Relaxed structures: In0.5Ga0.5As/In0.125Al0.3125Ga0.5625As on In0.25Al0.75As(001)

Each layer is strained to the substrate's lattice, and an alloy is one quasirandom cell.

Bulk In0.125Al0.3125Ga0.5625As, strained in its (001) plane (5 Al, 16 As, 9 Ga and 2 In atoms), relaxed in r2SCAN+rVV10:
32
Lattice="8.1614 0 0 0 8.1614 0 0 0 11.303" pbc="T T T"
Ga 4.099 0.02 0.735
Al 8.148 0.017 0.729
Ga 4.096 4.066 0.729
Ga 8.145 4.063 0.724
As 2.04 -0.001 2.122
As 6.125 0.012 2.145
As 2.053 4.082 2.098
As 6.109 4.071 2.121
Al 2.062 2.057 3.5
Ga 6.105 2.058 3.507
Al 2.059 6.105 3.509
Al 6.103 6.105 3.517
As 8.154 2.129 4.834
As 4.095 2.037 4.92
As 0.001 6.025 4.857
As 4.081 6.122 4.946
Al 4.102 0.015 6.343
In 8.14 0.011 6.337
Ga 4.097 4.062 6.333
Ga 8.141 4.06 6.328
As 2.037 3.991 7.686
As 2.136 0.098 7.77
As 6.119 4.079 7.771
As 6.028 8.157 7.858
Ga 2.054 2.064 9.203
Ga 6.108 2.057 9.209
In 2.049 6.103 9.205
Ga 6.105 6.101 9.216
As 0.001 2.042 10.598
As 4.081 2.056 10.619
As 4.168 6.112 10.7
As 8.067 6.122 10.681

A superlattice of the two layers (9 Al, 48 As, 25 Ga and 14 In atoms), relaxed in r2SCAN:
96
Lattice="8.1614 0 0 0 8.1614 0 0 0 34.844" pbc="T T T"
Ga 4.093 4.101 0.663
Ga 8.142 4.104 0.667
Ga 4.099 8.139 0.685
In 8.143 8.143 0.731
As 2.04 4.086 2.016
As 2.161 0.002 2.148
As 6.113 4.158 2.091
As 6 8.071 2.224
Ga 6.076 6.073 3.643
In 2.089 2.087 3.689
In 6.081 2.076 3.687
In 2.079 6.08 3.686
As 8.043 6.116 5.092
As 0.004 2.034 5.227
As 4.196 6.012 5.221
As 4.086 2.15 5.356
Ga 4.125 4.123 6.78
In 8.123 4.119 6.766
In 4.119 8.122 6.776
In 8.114 8.112 6.771
As 2.145 4.189 8.211
As 6.02 4.085 8.33
As 2.036 8.051 8.329
As 6.116 0.004 8.448
In 2.077 2.076 9.759
Ga 6.081 2.08 9.779
Ga 2.081 6.08 9.755
Ga 6.089 6.088 9.766
As 0.003 6.011 11.089
As 8.057 2.155 11.2
As 4.087 6.114 11.212
As 4.185 2.042 11.323
Ga 8.121 4.123 12.642
In 8.126 8.127 12.618
Ga 4.114 4.114 12.667
Ga 4.124 8.123 12.663
As 2.03 4.088 13.979
As 2.129 0 14.052
As 6.124 4.194 14.112
As 6.043 8.047 14.185
In 2.053 2.064 15.621
In 6.114 2.058 15.631
In 2.048 6.103 15.63
Ga 6.109 6.102 15.671
As 0.005 2.038 17.235
As 4.081 2.044 17.246
As 4.159 6.114 17.166
As 8.077 6.124 17.153
Ga 4.093 4.099 18.571
Ga 8.149 4.099 18.576
Ga 4.095 8.144 18.587
Al 8.15 8.143 18.577
As 2.055 4.105 19.955
As 6.107 4.097 19.971
As 2.038 8.136 19.98
As 6.126 8.144 19.995
Al 2.061 2.057 21.338
Ga 6.106 2.057 21.339
Al 2.059 6.104 21.389
Al 6.104 6.104 21.395
As 8.154 2.126 22.68
As 0 6.025 22.732
As 4.095 2.035 22.766
As 4.082 6.123 22.82
Al 4.103 0.02 24.207
In 8.139 0.016 24.203
Ga 4.097 4.056 24.196
Ga 8.14 4.052 24.191
As 2.137 0.101 25.637
As 2.037 3.988 25.553
As 6.118 4.076 25.639
As 6.027 8.159 25.728
Ga 2.055 2.065 27.074
Ga 6.108 2.057 27.082
In 2.049 6.103 27.077
Ga 6.104 6.1 27.091
As 0.002 2.043 28.469
As 4.08 2.059 28.493
As 4.167 6.11 28.583
As 8.068 6.122 28.562
Ga 4.098 0.026 29.916
Al 8.147 0.024 29.908
Ga 4.096 4.06 29.92
Ga 8.146 4.058 29.909
As 2.037 0.013 31.303
As 6.127 0.026 31.325
As 2.05 4.072 31.292
As 6.112 4.061 31.314
Al 2.055 2.052 32.714
Ga 6.109 2.054 32.725
Al 2.053 6.114 32.673
Al 6.109 6.115 32.678
As 0 6.046 34.02
As 4.091 2.036 34.138
As 8.156 2.119 34.075
As 4.082 6.125 34.083
